Relaxed point defects in ZnAgGaTe3 (I-42d)

Each is one defect in a periodic cell, named by the atoms that it adds and removes. Nearby atoms may have rearranged, and its site needn't be the most stable one. Unless it was free, the lattice is the bulk crystal's, which may come from another functional.

Zn in place of one Ga atom (Ag36Ga35Te108Zn37, charge -1), relaxed in r2SCAN+rVV10:
216
Lattice="18.6941 0 0 0 18.6941 0 9.347 9.347 18.1894" pbc="T T T"
Zn 12.461 0 -0.001
Zn 9.348 3.118 0.006
Zn 15.577 3.121 0.001
Zn 15.578 9.343 0.004
Zn 3.116 9.36 0.001
Zn 3.114 15.581 0.001
Zn 9.345 15.585 0.006
Zn 15.571 15.576 0
Te 4.612 1.476 1.464
Te 10.844 1.472 1.469
Te 17.074 1.473 1.464
Te 1.618 4.761 1.466
Te 7.845 4.761 1.464
Te 14.079 4.758 1.47
Te 4.613 7.709 1.458
Te 10.843 7.709 1.458
Te 17.08 7.702 1.469
Te 1.61 10.992 1.47
Te 7.849 10.988 1.46
Te 14.077 10.986 1.464
Te 4.612 13.938 1.467
Te 10.845 13.934 1.461
Te 17.073 13.934 1.465
Te 1.614 17.222 1.467
Te 7.845 17.225 1.47
Te 14.078 17.22 1.467
Ag 6.235 3.114 2.947
Ag 18.698 3.113 2.948
Ag 6.231 9.348 2.946
Ag 12.464 9.341 2.948
Ag 18.694 9.345 2.948
Ag 6.23 15.58 2.949
Ag 12.46 15.575 2.945
Ag 18.693 15.575 2.949
Ag 12.467 3.11 2.95
Ga 3.12 6.236 3.049
Ga 9.349 6.231 3.047
Ga 9.344 12.461 3.047
Ga 15.573 12.456 3.049
Ga 15.583 6.225 3.055
Ga 3.11 12.467 3.054
Ga 3.114 18.696 3.056
Ga 9.346 18.692 3.054
Ga 15.578 18.689 3.056
Te 4.621 4.672 4.545
Te 10.853 4.67 4.547
Te 7.841 7.787 4.549
Te 20.306 7.792 4.548
Te 4.619 10.906 4.547
Te 10.853 10.904 4.548
Te 17.081 10.9 4.545
Te 7.842 14.02 4.549
Te 14.071 14.016 4.545
Te 4.62 17.136 4.549
Te 10.85 17.132 4.546
Te 17.088 4.67 4.55
Te 14.074 7.783 4.551
Te 20.304 14.022 4.555
Te 17.082 17.131 4.555
Te 14.076 20.249 4.554
Te 7.846 20.251 4.55
Te 20.305 20.251 4.559
Ga 3.115 9.349 6.05
Ga 9.347 9.346 6.048
Ga 15.579 9.344 6.048
Ga 9.345 15.578 6.05
Ga 3.12 3.119 6.057
Ga 9.349 3.114 6.051
Ag 18.692 6.236 6.146
Ag 18.693 12.455 6.146
Ga 15.572 15.571 6.055
Ga 21.802 15.588 6.059
Ag 6.234 18.691 6.146
Ag 12.456 18.693 6.146
Ga 15.59 21.8 6.058
Ag 6.229 6.228 6.152
Ag 12.463 6.224 6.153
Ag 6.226 12.465 6.151
Ag 12.462 12.462 6.152
Ag 18.692 18.691 6.165
Te 7.853 4.59 7.631
Te 14.085 4.589 7.63
Te 20.309 4.603 7.619
Te 4.611 7.871 7.632
Te 10.844 7.869 7.633
Te 17.075 7.871 7.633
Te 7.85 10.822 7.629
Te 14.083 10.82 7.629
Te 20.315 10.823 7.632
Te 4.612 14.103 7.634
Te 10.842 14.101 7.633
Te 17.076 14.087 7.62
Te 20.314 17.046 7.646
Te 7.852 17.053 7.63
Te 14.069 17.054 7.617
Te 4.624 20.329 7.622
Te 10.843 20.332 7.634
Te 17.07 20.335 7.646
Zn 9.349 6.228 9.098
Zn 15.584 6.225 9.102
Zn 21.81 6.224 9.096
Zn 6.231 9.348 9.093
Zn 12.464 9.348 9.092
Zn 18.695 9.349 9.095
Zn 9.346 12.462 9.097
Zn 15.577 12.466 9.094
Zn 21.805 12.469 9.103
Zn 6.228 15.584 9.097
Zn 12.467 15.578 9.09
Zn 18.643 15.6 9.115
Zn 15.598 18.644 9.118
Zn 9.347 18.692 9.1
Zn 21.783 18.735 9.118
Zn 6.228 21.81 9.092
Zn 12.468 21.807 9.097
Zn 18.739 21.784 9.112
Te 23.447 17.202 10.549
Te 13.945 20.192 10.547
Te 7.712 7.736 10.557
Te 13.938 7.733 10.557
Te 20.172 7.73 10.559
Te 10.988 10.964 10.559
Te 17.223 10.972 10.561
Te 23.455 10.968 10.559
Te 7.707 13.963 10.558
Te 13.934 13.959 10.56
Te 20.165 13.975 10.551
Te 10.997 17.199 10.56
Te 17.221 17.203 10.577
Te 7.705 20.194 10.558
Te 20.163 20.183 10.581
Te 10.992 23.428 10.563
Te 17.226 23.416 10.552
Te 23.46 23.435 10.564
Ag 9.348 9.351 12.04
Ag 15.579 9.351 12.04
Ag 21.809 9.353 12.041
Ag 9.347 15.585 12.039
Ag 15.576 15.592 12.022
Ag 9.347 21.812 12.041
Ag 21.806 21.81 12.023
Ga 6.237 6.237 12.141
Ga 12.466 12.466 12.14
Ga 18.699 12.483 12.144
Ga 24.929 12.466 12.148
Ag 21.802 15.594 12.051
Ga 12.485 18.697 12.142
Ga 24.912 18.699 12.142
Ag 15.583 21.805 12.052
Ga 12.467 24.93 12.147
Ga 18.696 24.912 12.14
Zn 18.69 18.69 12.167
Te 10.902 7.74 13.64
Te 17.139 7.734 13.638
Te 23.37 7.738 13.64
Te 7.793 10.957 13.644
Te 14.019 10.96 13.644
Te 20.25 10.963 13.644
Te 10.909 13.971 13.638
Te 17.134 13.982 13.639
Te 23.37 13.969 13.632
Te 7.784 17.193 13.641
Te 20.25 17.185 13.647
Te 10.912 20.199 13.636
Te 17.136 20.206 13.642
Te 23.364 20.196 13.647
Te 7.787 23.422 13.644
Te 14.018 23.424 13.637
Te 20.251 23.411 13.647
Te 14.025 17.195 13.652
Ga 9.349 12.472 15.136
Ga 15.586 12.477 15.13
Ga 21.81 12.475 15.139
Ga 21.794 18.647 15.117
Ga 9.348 18.701 15.133
Ga 15.596 18.744 15.118
Ga 9.345 24.929 15.138
Ga 15.578 24.926 15.139
Ga 21.802 24.924 15.133
Ag 18.69 9.35 15.244
Ag 12.459 9.35 15.243
Ag 24.921 9.351 15.244
Ag 12.465 15.589 15.238
Ag 18.705 15.587 15.243
Ag 24.919 15.58 15.244
Ag 12.461 21.813 15.244
Ag 18.674 21.806 15.247
Ag 24.915 21.807 15.239
Te 10.823 10.975 16.723
Te 17.052 10.974 16.724
Te 23.281 10.97 16.725
Te 14.107 13.967 16.722
Te 20.328 13.953 16.734
Te 26.566 13.962 16.725
Te 10.823 17.207 16.722
Te 17.048 17.209 16.711
Te 23.293 17.201 16.737
Te 14.093 20.192 16.733
Te 20.343 20.185 16.709
Te 26.56 20.189 16.723
Te 10.817 23.432 16.725
Te 17.053 23.444 16.734
Te 23.277 23.43 16.724
Te 14.101 26.426 16.727
Te 20.333 26.423 16.727
Te 26.561 26.422 16.726
Zn 9.347 9.35 18.184
Zn 15.58 9.352 18.186
Zn 12.47 12.474 18.185
Zn 9.352 15.584 18.183
Zn 15.59 15.596 18.173
Zn 21.811 15.577 18.185
Zn 18.697 18.701 18.167
Zn 15.576 21.812 18.183
Zn 21.8 21.795 18.177
Zn 28.036 21.806 18.185
